Relaxed surfaces of Mn2SiCo3 (P63/mmc)

Miller indices refer to the conventional cell with roughly a = 4.7 Å, c = 7.5 Å. A slab's termination, or an adsorbate's site, needn't be the most stable one. Unless it was free, the lattice is the bulk crystal's, which may come from another functional.

A (11-20) slab with O added as an adsorbate (24 Co, 16 Mn, 1 O and 8 Si atoms, net moment 88.2 μB), relaxed in RPBE with the first 26 atoms held:
49
Lattice="7.4983 0 0 0 8.2958 0 0 0 23.7978" pbc="T T F"
Co 1.875 3.504 6.014
Co 5.624 4.792 6.014
Co 1.875 1.387 7.029
Co 5.624 6.908 7.029
Si 0 0 7.168
Si 3.749 0 7.168
Mn 4.194 2.78 7.2
Mn 7.053 2.78 7.2
Mn 0.445 5.515 7.2
Mn 3.304 5.515 7.2
Co 5.624 0.782 8.154
Co 1.875 3.447 8.245
Co 5.624 4.848 8.245
Co 1.875 7.513 8.154
Mn 0.477 1.379 9.454
Mn 3.272 1.379 9.454
Co 5.624 2.732 9.495
Si 0 4.148 9.541
Si 3.749 4.148 9.541
Co 1.875 5.564 9.495
Mn 4.226 6.917 9.454
Mn 7.021 6.917 9.454
Co 5.624 0.711 10.563
Co 1.875 7.585 10.563
Co 1.875 3.437 10.735
Co 5.624 4.859 10.735
Si 0 0 11.767
Si 3.749 0 11.755
Co 1.873 1.418 11.816
Mn 4.227 2.771 11.841
Mn 7.026 2.761 11.837
Mn 0.473 5.535 11.837
Mn 3.271 5.525 11.841
Co 5.625 6.878 11.816
Co 5.612 0.715 13.036
Co 1.886 7.58 13.036
Co 1.879 3.373 13.136
Co 5.619 4.923 13.136
Mn 0.446 1.398 14.119
Mn 3.334 1.365 14.118
Si 0 4.148 14.102
Si 3.749 4.148 14.142
Mn 4.164 6.931 14.118
Mn 7.052 6.898 14.12
Co 5.599 2.761 14.281
Co 1.899 5.535 14.281
Co 5.733 0.663 15.299
Co 1.766 7.633 15.299
O 0.001 0 15.645

A (11-20) slab with O added as an adsorbate (24 Co, 16 Mn, 1 O and 8 Si atoms, net moment 88.6 μB), relaxed in RPBE with the first 26 atoms held:
49
Lattice="7.4983 0 0 0 8.2958 0 0 0 23.7978" pbc="T T F"
Co 1.875 3.504 6.014
Co 5.624 4.792 6.014
Co 1.875 1.387 7.029
Co 5.624 6.908 7.029
Si 0 0 7.168
Si 3.749 0 7.168
Mn 4.194 2.78 7.2
Mn 7.053 2.78 7.2
Mn 0.445 5.515 7.2
Mn 3.304 5.515 7.2
Co 5.624 0.782 8.154
Co 1.875 3.447 8.245
Co 5.624 4.848 8.245
Co 1.875 7.513 8.154
Mn 0.477 1.379 9.454
Mn 3.272 1.379 9.454
Co 5.624 2.732 9.495
Si 0 4.148 9.541
Si 3.749 4.148 9.541
Co 1.875 5.564 9.495
Mn 4.226 6.917 9.454
Mn 7.021 6.917 9.454
Co 5.624 0.711 10.563
Co 1.875 7.585 10.563
Co 1.875 3.437 10.735
Co 5.624 4.859 10.735
Si 3.751 0.027 11.791
Si 7.496 0.027 11.791
Co 1.875 1.413 11.825
Mn 0.471 5.524 11.826
Mn 3.278 5.524 11.826
Co 5.624 6.891 11.792
Mn 4.225 2.756 11.863
Mn 7.022 2.756 11.863
Co 1.875 7.518 12.999
Co 5.624 0.709 13.065
Co 1.875 3.394 13.097
Co 5.624 4.934 13.128
Si 0.001 4.163 14.118
Si 3.748 4.163 14.118
Mn 4.195 6.914 14.089
Mn 7.052 6.914 14.089
Mn 0.475 1.413 14.208
Mn 3.274 1.413 14.208
Co 5.624 2.773 14.26
Co 1.875 5.538 14.294
Co 5.624 0.665 15.295
Co 1.875 7.585 15.301
O 1.875 1.164 15.516

A (11-20) slab (24 Co, 16 Mn and 8 Si atoms, net moment 88.5 μB), relaxed in RPBE with the first 26 atoms held:
48
Lattice="7.4983 0 0 0 8.2958 0 0 0 23.7978" pbc="T T F"
Co 1.875 3.504 6.014
Co 5.624 4.792 6.014
Co 1.875 1.387 7.029
Co 5.624 6.908 7.029
Si 0 0 7.168
Si 3.749 0 7.168
Mn 4.194 2.78 7.2
Mn 7.053 2.78 7.2
Mn 0.445 5.515 7.2
Mn 3.304 5.515 7.2
Co 5.624 0.782 8.154
Co 1.875 3.447 8.245
Co 5.624 4.848 8.245
Co 1.875 7.513 8.154
Mn 0.477 1.379 9.454
Mn 3.272 1.379 9.454
Co 5.624 2.732 9.495
Si 0 4.148 9.541
Si 3.749 4.148 9.541
Co 1.875 5.564 9.495
Mn 4.226 6.917 9.454
Mn 7.021 6.917 9.454
Co 5.624 0.711 10.563
Co 1.875 7.585 10.563
Co 1.875 3.437 10.735
Co 5.624 4.859 10.735
Si 0 0 11.757
Si 3.749 0 11.757
Co 1.874 1.417 11.804
Mn 4.226 2.77 11.843
Mn 7.021 2.768 11.842
Mn 0.477 5.528 11.842
Mn 3.273 5.526 11.843
Co 5.625 6.879 11.804
Co 5.622 0.697 13.056
Co 1.875 3.364 13.144
Co 5.624 4.932 13.144
Co 1.876 7.599 13.056
Mn 0.446 1.366 14.091
Mn 3.309 1.369 14.1
Si 0 4.148 14.124
Si 3.749 4.148 14.125
Mn 4.189 6.926 14.099
Mn 7.053 6.93 14.091
Co 5.626 2.761 14.263
Co 1.873 5.535 14.263
Co 5.665 0.644 15.288
Co 1.834 7.653 15.288
